Relaxed structures from a DFT study of one Ti atom on free-standing pristine monolayer 1H-MoS2, at 6% biaxial tension

They can include metastable forms and reference structures, such as a clean host or a free molecule. Learned potentials proposed many of the starting structures, and made any amorphous part.

A slab (27 Mo, 54 S and 1 Ti atoms, net moment 2 μB), relaxed in r2SCAN+rVV10:
82
Lattice="15.1323 8.7367 0 -15.1323 8.7367 0 0 0 17" pbc="T T F"
S 0.851 15.152 6.598
S 1.983 12.366 7.121
S -1.737 12.773 7.12
S 1.664 1.018 7.157
S -0.043 3.918 7.248
S 3.34 3.885 7.239
S -11.455 6.736 7.164
S -1.696 6.82 7.244
S 1.67 6.79 7.247
S -10.055 9.712 7.238
S -3.375 9.745 7.228
S 0.032 9.699 7.216
S -6.692 3.898 7.309
S -3.399 3.939 7.295
S 6.679 3.881 7.272
S -8.303 6.794 7.268
S -5.028 6.83 7.273
S 5.003 6.763 7.278
S 8.266 6.801 7.312
S 11.482 6.846 7.296
S 3.442 9.618 7.263
S -6.725 9.722 7.27
S 6.73 9.693 7.308
S 13.308 9.739 7.347
S -5.156 12.635 7.27
S 5.186 12.561 7.256
S 10.018 9.767 7.358
Ti -1.246 15.148 7.41
Mo -13.234 7.711 8.476
Mo 0.321 13.362 8.473
Mo -0.042 1.987 8.728
Mo 1.655 4.857 8.744
Mo -9.979 7.762 8.743
Mo -3.351 7.816 8.748
Mo -0.008 7.779 8.73
Mo 1.776 10.597 8.73
Mo -11.783 10.664 8.703
Mo -1.663 10.727 8.659
Mo 3.502 13.518 8.701
Mo 4.996 4.829 8.773
Mo 8.312 4.848 8.799
Mo -8.345 4.866 8.792
Mo -5.035 4.917 8.805
Mo -1.705 4.902 8.767
Mo 3.348 7.722 8.777
Mo 6.634 7.749 8.811
Mo -6.687 7.792 8.781
Mo 9.872 7.802 8.845
Mo 5.077 10.643 8.79
Mo -8.421 10.683 8.765
Mo -5.057 10.705 8.761
Mo 8.37 10.711 8.835
Mo -3.55 13.647 8.753
Mo -3.433 2.067 8.854
Mo 12.883 7.992 9.038
S -0.115 15.51 9.586
S -11.73 6.776 10.144
S -13.469 9.604 10.12
S -1.583 12.702 10.059
S 3.309 3.836 10.242
S -0.008 3.904 10.24
S -10.11 9.707 10.238
S -0.016 9.744 10.196
S -3.305 9.785 10.219
S 1.81 12.576 10.195
S -6.709 3.932 10.318
S 6.657 3.856 10.291
S -3.374 4.001 10.325
S 4.97 6.745 10.301
S -8.353 6.816 10.288
S -1.678 6.85 10.253
S 1.638 6.787 10.254
S 8.239 6.778 10.333
S -5.006 6.869 10.288
S -6.722 9.733 10.271
S 3.385 9.654 10.282
S 6.691 9.699 10.322
S 10.006 9.77 10.346
S -5.116 12.603 10.291
S 5.103 12.607 10.27
S -1.701 1.174 10.376
S 11.42 6.754 10.402

A slab (27 Mo, 54 S and 1 Ti atoms), relaxed in r2SCAN+rVV10:
82
Lattice="15.1323 8.7367 0 -15.1323 8.7367 0 0 0 17" pbc="T T F"
S -6.735 3.888 6.488
S -3.373 3.897 6.499
S 0 3.881 6.538
S 3.377 3.899 6.498
S -11.775 6.798 6.545
S -8.408 6.796 6.495
S -5.048 6.799 6.484
S -1.683 6.789 6.493
S 1.686 6.789 6.492
S 5.053 6.799 6.482
S 8.41 6.798 6.493
S 11.771 6.795 6.538
S -10.062 9.704 6.499
S -6.713 9.706 6.482
S -3.362 9.697 6.482
S 0.004 9.691 6.487
S 3.369 9.697 6.482
S 6.719 9.708 6.484
S 10.07 9.709 6.499
S -8.391 12.623 6.486
S -5.037 12.618 6.492
S -1.689 12.599 6.499
S 1.696 12.599 6.5
S 5.042 12.62 6.495
S -1.68 0.969 6.59
S -13.442 9.701 6.589
S 0.009 15.526 6.59
Mo -3.431 1.98 8.004
Mo -8.405 4.852 7.99
Mo -5.059 4.867 7.991
Mo -1.695 4.871 8.01
Mo 1.692 4.872 8.009
Mo 5.065 4.868 7.986
Mo -10.066 7.761 8.011
Mo -6.72 7.768 7.986
Mo -3.365 7.765 7.985
Mo 0.002 7.76 7.989
Mo 3.371 7.763 7.984
Mo 6.724 7.768 7.984
Mo 10.066 7.768 8.01
Mo -11.699 10.712 8.002
Mo -8.379 10.681 7.988
Mo -5.038 10.671 7.984
Mo -1.684 10.652 7.987
Mo 1.692 10.652 7.989
Mo 5.044 10.672 7.986
Mo 8.387 10.683 7.991
Mo 0.004 13.512 8.004
Mo -6.72 13.59 7.988
Mo -3.375 13.571 8.009
Mo 3.377 13.573 8.012
Mo 0.013 1.979 8.065
Mo -13.424 7.749 8.082
Mo -1.708 16.471 8.066
S -6.737 3.889 9.489
S -3.4 3.919 9.499
S 0.001 3.936 9.521
S 3.403 3.921 9.494
S -11.72 6.767 9.527
S -8.386 6.79 9.494
S -5.048 6.804 9.486
S -1.687 6.811 9.493
S 1.69 6.81 9.493
S 5.054 6.802 9.485
S 8.39 6.791 9.492
S -10.029 9.719 9.496
S -6.709 9.706 9.485
S -3.365 9.694 9.485
S 0.003 9.69 9.486
S 3.371 9.693 9.486
S 6.715 9.705 9.486
S 10.037 9.72 9.499
S -8.39 12.624 9.485
S -5.053 12.603 9.493
S -1.696 12.565 9.495
S 1.7 12.563 9.498
S 5.059 12.604 9.495
S -3.409 15.503 9.521
S 1.814 1.048 9.602
S 13.327 9.777 9.6
S 0 15.38 9.601
Ti 0.001 0.001 10.518

A slab (27 Mo, 54 S and 1 Ti atoms), relaxed in r2SCAN+rVV10:
82
Lattice="15.1323 8.7367 0 -15.1323 8.7367 0 0 0 17" pbc="T T F"
S -1.683 1.001 6.33
S 1.705 0.984 6.313
S -6.736 3.888 6.31
S -3.377 3.896 6.312
S 0.012 3.896 6.312
S 3.371 3.887 6.31
S 6.726 3.882 6.308
S -11.751 6.797 6.312
S -8.403 6.794 6.305
S -5.048 6.797 6.305
S -1.682 6.792 6.308
S 1.683 6.797 6.305
S 5.038 6.794 6.305
S 8.387 6.797 6.312
S -10.079 9.71 6.311
S -6.729 9.701 6.305
S -3.365 9.694 6.31
S 0 9.695 6.31
S 3.363 9.701 6.305
S 6.714 9.711 6.31
S 10.062 9.719 6.312
S -5.052 12.599 6.311
S -1.681 12.589 6.313
S 1.686 12.6 6.312
S 5.041 12.619 6.308
S -3.391 15.513 6.33
S 0.027 15.514 6.33
Mo -3.408 1.97 7.813
Mo 0.042 1.97 7.815
Mo 3.381 1.951 7.814
Mo 8.399 4.848 7.806
Mo -8.411 4.856 7.806
Mo -5.056 4.867 7.807
Mo -1.682 4.86 7.807
Mo 1.691 4.867 7.807
Mo 5.046 4.856 7.805
Mo -13.404 7.787 7.813
Mo -10.071 7.765 7.807
Mo -6.727 7.764 7.804
Mo -3.366 7.76 7.805
Mo 0.001 7.76 7.805
Mo 3.362 7.764 7.803
Mo 6.706 7.766 7.806
Mo 10.04 7.786 7.814
Mo 13.45 7.764 7.791
Mo -8.403 10.677 7.805
Mo -5.053 10.66 7.806
Mo -1.683 10.654 7.813
Mo 1.687 10.66 7.807
Mo 5.038 10.677 7.805
Mo 8.387 10.687 7.813
Mo -3.368 13.535 7.812
Mo 0.003 13.537 7.815
Mo 3.368 13.584 7.807
S -1.681 0.992 9.276
S 1.712 0.987 9.308
S -6.738 3.894 9.305
S -3.378 3.906 9.301
S 0.013 3.907 9.301
S 3.374 3.895 9.305
S 6.724 3.881 9.302
S -11.742 6.793 9.301
S -8.4 6.794 9.304
S -5.05 6.8 9.304
S -1.682 6.794 9.302
S 1.685 6.8 9.304
S 5.036 6.794 9.303
S 8.376 6.793 9.3
S 11.748 6.783 9.275
S -10.072 9.709 9.305
S -6.73 9.699 9.304
S -3.37 9.689 9.304
S 0.004 9.689 9.305
S 3.365 9.699 9.304
S 6.707 9.709 9.304
S 10.055 9.724 9.307
S -5.06 12.593 9.3
S -1.683 12.581 9.307
S 1.695 12.593 9.301
S 5.043 12.617 9.303
S 0.018 15.518 9.276
Ti 13.449 7.764 10.695

A slab (27 Mo, 54 S and 1 Ti atoms), relaxed in r2SCAN+rVV10:
82
Lattice="15.1323 8.7367 0 -15.1323 8.7367 0 0 0 17" pbc="T T F"
S -1.681 0.983 6.535
S 1.702 0.994 6.509
S -6.733 3.893 6.493
S -3.367 3.882 6.502
S 0.004 3.884 6.501
S 3.37 3.896 6.493
S 6.725 3.893 6.502
S -11.742 6.806 6.509
S -8.396 6.802 6.493
S -5.047 6.788 6.493
S -1.682 6.782 6.498
S 1.683 6.79 6.493
S 5.033 6.804 6.493
S 8.379 6.807 6.51
S -10.074 9.721 6.498
S -6.721 9.71 6.502
S -3.37 9.685 6.51
S 0.005 9.687 6.51
S 3.357 9.712 6.503
S 6.71 9.72 6.498
S 10.067 9.727 6.51
S -5.053 12.621 6.536
S 1.688 12.623 6.538
S 5.044 12.629 6.502
S 11.755 6.806 6.578
S -1.682 12.607 6.578
S 0.015 15.543 6.576
Mo -3.378 1.962 8.012
Mo 0.015 1.965 8.011
Mo 3.383 1.966 7.997
Mo -8.403 4.863 7.994
Mo -5.051 4.856 7.993
Mo -1.681 4.852 7.997
Mo 1.687 4.859 7.993
Mo 5.04 4.864 7.993
Mo 8.382 4.862 8.011
Mo -3.371 7.742 7.998
Mo 0.005 7.743 7.998
Mo -13.372 7.814 8.02
Mo -10.061 7.778 7.998
Mo -6.722 7.765 7.993
Mo 3.357 7.766 7.994
Mo 6.698 7.779 7.999
Mo 10.01 7.811 8.023
Mo -1.684 10.596 8.022
Mo -8.403 10.685 7.996
Mo -5.054 10.664 8.012
Mo 1.69 10.665 8.013
Mo 5.039 10.686 7.998
Mo 8.386 10.7 7.998
Mo 3.387 13.597 8.012
Mo 13.451 7.808 8.053
Mo -3.394 13.574 8.055
Mo 0.029 13.575 8.058
S -1.681 1.024 9.517
S 1.721 1.02 9.503
S -6.734 3.899 9.493
S -3.37 3.899 9.497
S 0.008 3.9 9.497
S 3.371 3.901 9.493
S 6.709 3.888 9.497
S -11.709 6.811 9.504
S -8.391 6.801 9.493
S -5.051 6.784 9.493
S -1.682 6.779 9.494
S 1.686 6.786 9.493
S 5.027 6.801 9.493
S 8.346 6.81 9.506
S 11.662 6.86 9.532
S -10.071 9.723 9.494
S -6.733 9.699 9.497
S -3.384 9.655 9.504
S 0.018 9.656 9.504
S 3.369 9.699 9.498
S 6.707 9.722 9.495
S 10.048 9.755 9.505
S -1.684 12.504 9.53
S -5.089 12.599 9.516
S 1.725 12.6 9.518
S 5.06 12.624 9.498
S 0.111 15.601 9.531
Ti -1.676 14.572 10.507

A slab (27 Mo, 54 S and 1 Ti atoms, net moment 2 μB), relaxed in r2SCAN+rVV10:
82
Lattice="15.1323 8.7367 0 -15.1323 8.7367 0 0 0 17" pbc="T T F"
S 0.661 15.14 6.612
S 1.695 1.012 7.051
S -0.014 3.929 7.128
S 3.36 3.875 7.108
S -11.535 6.726 7.052
S -8.335 6.757 7.137
S -5.039 6.819 7.143
S -1.68 6.821 7.125
S 1.686 6.798 7.116
S 5.019 6.766 7.143
S -10.056 9.68 7.101
S -6.733 9.69 7.116
S -3.364 9.701 7.108
S 0.032 9.68 7.101
S 3.425 9.651 7.137
S 1.851 12.438 7.053
S -8.436 12.593 7.125
S -5.097 12.596 7.128
S -1.718 12.573 7.051
S 5.139 12.556 7.139
S -3.394 3.98 7.169
S 8.3 6.761 7.168
S 6.756 9.684 7.194
S 8.435 12.592 7.194
S -1.765 1.045 7.334
S 11.659 6.818 7.335
S 10.083 9.702 7.297
Ti -1.16 16.197 7.486
Mo -13.289 7.704 8.4
Mo 0.126 13.467 8.4
Mo 5.019 4.819 8.63
Mo 1.685 4.87 8.616
Mo -10.011 7.736 8.614
Mo 3.356 7.735 8.641
Mo -6.709 7.774 8.641
Mo -3.353 7.792 8.631
Mo 0.009 7.771 8.619
Mo -11.755 10.649 8.58
Mo 1.739 10.613 8.614
Mo -8.414 10.655 8.619
Mo -5.063 10.655 8.616
Mo -1.657 10.667 8.58
Mo 3.452 13.531 8.592
Mo 0.046 2.034 8.657
Mo -8.368 4.836 8.668
Mo -5.049 4.919 8.681
Mo -1.686 4.921 8.651
Mo 6.659 7.725 8.68
Mo 5.071 10.64 8.668
Mo 8.402 10.672 8.727
Mo -6.793 13.548 8.651
Mo -3.425 13.491 8.657
Mo -3.387 2.172 8.772
Mo 9.87 7.658 8.771
Mo 12.574 8.265 9.292
S -0.149 15.609 9.576
S -13.421 9.61 10.025
S -1.59 12.63 10.026
S 1.708 12.603 10.044
S 3.383 15.504 10.044
S 3.344 3.836 10.108
S 0.042 3.954 10.135
S 1.673 6.79 10.131
S -1.666 6.851 10.141
S -10.091 9.683 10.107
S -6.733 9.705 10.131
S -3.339 9.734 10.108
S 0.012 9.709 10.107
S -5.092 12.535 10.135
S -8.454 12.566 10.141
S -6.716 3.901 10.197
S -3.382 4.081 10.229
S 4.982 6.741 10.159
S 8.219 6.7 10.228
S -8.373 6.791 10.152
S -5.035 6.864 10.159
S 3.376 9.667 10.153
S 6.707 9.677 10.197
S 10.094 9.695 10.223
S 5.068 12.597 10.151
S -1.671 1.393 10.388
S -3.729 15.3 10.388

A slab (27 Mo, 54 S and 1 Ti atoms, net moment 2 μB), relaxed in r2SCAN+rVV10:
82
Lattice="15.1323 8.7367 0 -15.1323 8.7367 0 0 0 17" pbc="T T F"
S -1.695 1.508 6.746
S 0.456 15.255 6.746
Ti 13.789 7.964 6.88
S 1.723 0.997 6.969
S 3.373 3.912 7.049
S 0.037 4.024 7.031
S -11.631 6.761 7.031
S -10.06 9.705 7.049
S -6.732 3.892 7.09
S 6.717 3.88 7.087
S -3.418 3.991 7.069
S -8.374 6.784 7.077
S -5.052 6.824 7.089
S -1.689 6.836 7.078
S 1.686 6.833 7.077
S 5.024 6.792 7.084
S 8.353 6.782 7.116
S -6.74 9.695 7.084
S -3.379 9.705 7.097
S 0.002 9.701 7.091
S 3.382 9.689 7.089
S 6.714 9.698 7.096
S 10.048 9.704 7.099
S 1.745 12.521 7.069
S -5.085 12.582 7.116
S -1.706 12.589 7.099
S 5.074 12.596 7.078
S 11.771 6.798 7.334
Mo 0.03 2.045 8.434
Mo -13.348 7.743 8.434
Mo 3.37 1.948 8.515
Mo -3.411 2.037 8.529
Mo 0.056 13.504 8.529
Mo 8.369 4.834 8.611
Mo -8.4 4.852 8.589
Mo -5.064 4.899 8.591
Mo -1.684 4.904 8.565
Mo 1.696 4.895 8.563
Mo 5.029 4.85 8.578
Mo -10.047 7.761 8.563
Mo -6.729 7.768 8.593
Mo -3.37 7.777 8.595
Mo 0 7.776 8.589
Mo 3.361 7.765 8.593
Mo 6.678 7.751 8.602
Mo 9.955 7.774 8.648
Mo -5.082 10.648 8.602
Mo 1.709 10.641 8.591
Mo -8.42 10.67 8.578
Mo -1.684 10.661 8.592
Mo 5.049 10.669 8.595
Mo 8.389 10.687 8.591
Mo -3.425 13.474 8.648
Mo 3.403 13.567 8.565
Mo 13.282 7.67 9.139
S 1.66 0.961 9.941
S -1.67 1.125 10.004
S 0.015 3.901 10.03
S -11.748 6.803 10.03
S 0.137 15.468 10.004
S -6.733 3.894 10.094
S -3.374 3.928 10.065
S 3.35 3.864 10.055
S 6.688 3.864 10.092
S -8.403 6.792 10.09
S -5.051 6.817 10.104
S -1.681 6.808 10.089
S 1.679 6.803 10.09
S 5.012 6.775 10.099
S 8.304 6.779 10.129
S -10.113 9.709 10.055
S -6.76 9.693 10.099
S -3.372 9.701 10.097
S 0.004 9.698 10.094
S 3.377 9.694 10.103
S 6.714 9.706 10.097
S 10.075 9.761 10.086
S -5.111 12.542 10.129
S -1.643 12.584 10.086
S 1.713 12.59 10.065
S 5.053 12.617 10.089
S 11.474 6.627 10.254

A slab (27 Mo and 54 S atoms), relaxed in r2SCAN+rVV10:
81
Lattice="15.1323 8.7367 0 -15.1323 8.7367 0 0 0 17" pbc="T T F"
S -1.911 12.521 6.936
S 5.274 12.521 6.937
S -1.619 0.968 7.026
S 1.681 1.304 6.958
S -6.608 3.851 6.991
S -3.305 3.885 6.998
S 6.667 3.886 6.998
S 0.001 4.033 6.996
S 3.362 4.033 6.996
S -8.299 6.754 6.998
S -5.002 6.783 6.994
S 8.364 6.783 6.995
S 11.661 6.755 6.999
S -1.668 6.867 6.995
S 1.681 6.907 6.991
S 5.03 6.867 6.995
S -10.151 9.705 7.025
S -6.768 9.693 6.999
S -3.423 9.689 6.996
S 6.785 9.689 6.997
S 10.131 9.693 7
S 0.008 9.791 7.003
S 3.355 9.791 7.003
S -5.162 12.588 6.991
S -0.198 15.382 6.986
S 3.559 15.381 6.986
S 1.681 12.841 7.054
Mo -3.316 1.939 8.502
Mo 0.052 2.108 8.501
Mo 3.312 2.108 8.501
Mo -8.267 4.794 8.5
Mo -4.971 4.844 8.501
Mo 8.333 4.844 8.501
Mo -1.669 4.94 8.501
Mo 5.031 4.94 8.501
Mo 1.681 4.993 8.501
Mo -9.962 7.711 8.5
Mo -6.674 7.75 8.501
Mo 13.324 7.711 8.501
Mo -3.363 7.775 8.5
Mo 6.726 7.775 8.501
Mo 10.037 7.75 8.502
Mo 0.004 7.855 8.5
Mo 3.358 7.855 8.5
Mo -8.454 10.676 8.501
Mo -5.112 10.662 8.501
Mo -1.759 10.667 8.5
Mo 5.122 10.667 8.5
Mo 8.475 10.661 8.501
Mo 1.681 10.78 8.499
Mo -3.503 13.531 8.501
Mo -0.38 13.454 8.499
Mo 3.743 13.455 8.499
Mo 1.681 14.993 8.499
S 1.681 12.841 9.944
S -1.618 0.968 9.977
S 1.682 1.303 10.043
S -6.608 3.851 10.011
S -3.304 3.886 10.005
S 6.666 3.885 10.004
S 0.001 4.033 10.005
S 3.361 4.033 10.005
S -8.299 6.755 10.002
S -5.002 6.783 10.008
S 8.364 6.783 10.008
S 11.661 6.754 10.003
S -1.667 6.867 10.006
S 1.681 6.907 10.01
S 5.029 6.867 10.007
S -10.151 9.704 9.976
S -6.768 9.693 10.003
S -3.422 9.69 10.005
S 6.784 9.69 10.006
S 10.131 9.694 10.004
S 0.008 9.792 9.996
S 3.354 9.792 9.997
S -5.162 12.588 10.011
S -0.197 15.381 10.014
S 3.558 15.381 10.013
S -1.91 12.521 10.064
S 5.273 12.522 10.064
